Relaxed surfaces of Se3Bi2 (P-3c1)

Miller indices refer to the conventional cell with roughly a = 11.0 Å, c = 20.3 Å. A slab's termination, or an adsorbate's site, needn't be the most stable one. Unless it was free, the lattice is the bulk crystal's, which may come from another functional.

A (0001) slab (28 Bi and 42 Se atoms), relaxed in r2SCAN+rVV10:
70
Lattice="10.9268 0 0 -5.4634 9.4629 0 0 0 31.7783" pbc="T T F"
Se 6.238 0.903 7.253
Se -0.776 2.251 7.25
Se 3.126 3.609 7.253
Se 7.026 4.951 7.253
Se 0 6.309 7.255
Se 3.902 7.665 7.25
Se -3.126 9.01 7.25
Bi 8.581 0.445 8.808
Bi 1.559 1.809 8.808
Bi 5.463 3.154 8.8
Bi -1.555 4.502 8.81
Bi 2.342 5.866 8.81
Bi 6.251 7.209 8.808
Bi -0.787 8.558 8.81
Se 0.794 4.059 10.741
Se -2.345 6.746 10.741
Se 1.551 8.121 10.741
Se 0 0 10.75
Se 3.899 1.353 10.758
Se 7.805 2.7 10.758
Se 4.686 5.409 10.758
Bi 6.238 0.907 12.703
Bi -0.777 2.265 12.674
Bi 3.13 3.608 12.703
Bi 7.023 4.949 12.703
Bi 0 6.309 12.716
Bi 3.891 7.657 12.674
Bi -3.113 9.004 12.674
Se 8.593 0.48 14.225
Se 1.583 1.781 14.225
Se 6.214 7.202 14.225
Se 5.463 3.154 14.28
Se -1.547 4.511 14.27
Se 2.331 5.868 14.27
Se -0.783 8.547 14.27
Se 4.68 0.916 17.508
Se 7.794 3.595 17.508
Se 3.916 4.952 17.508
Se 0 6.309 17.498
Se 0.751 2.261 17.553
Se -3.881 7.682 17.553
Se 3.13 8.983 17.553
Bi 2.35 0.459 19.104
Bi 9.354 1.806 19.104
Bi 5.463 3.154 19.062
Bi 1.559 4.514 19.076
Bi -2.334 5.855 19.076
Bi 4.686 7.198 19.104
Bi 0.774 8.556 19.076
Se 0 0 21.028
Se 7.015 1.342 21.037
Se 3.119 2.717 21.037
Se -0.778 4.053 21.021
Se 6.257 5.404 21.037
Se 2.342 6.763 21.021
Se -1.564 8.11 21.021
Bi 4.676 0.904 22.968
Bi 0.787 2.254 22.97
Bi 7.806 3.597 22.968
Bi 3.909 4.961 22.968
Bi 0 6.309 22.979
Bi -3.905 7.654 22.97
Bi 3.118 9.018 22.97
Se 2.338 0.453 24.528
Se 9.366 1.798 24.528
Se 5.463 3.154 24.523
Se 1.563 4.512 24.525
Se -2.337 5.854 24.525
Se 4.687 7.212 24.528
Se 0.775 8.56 24.525
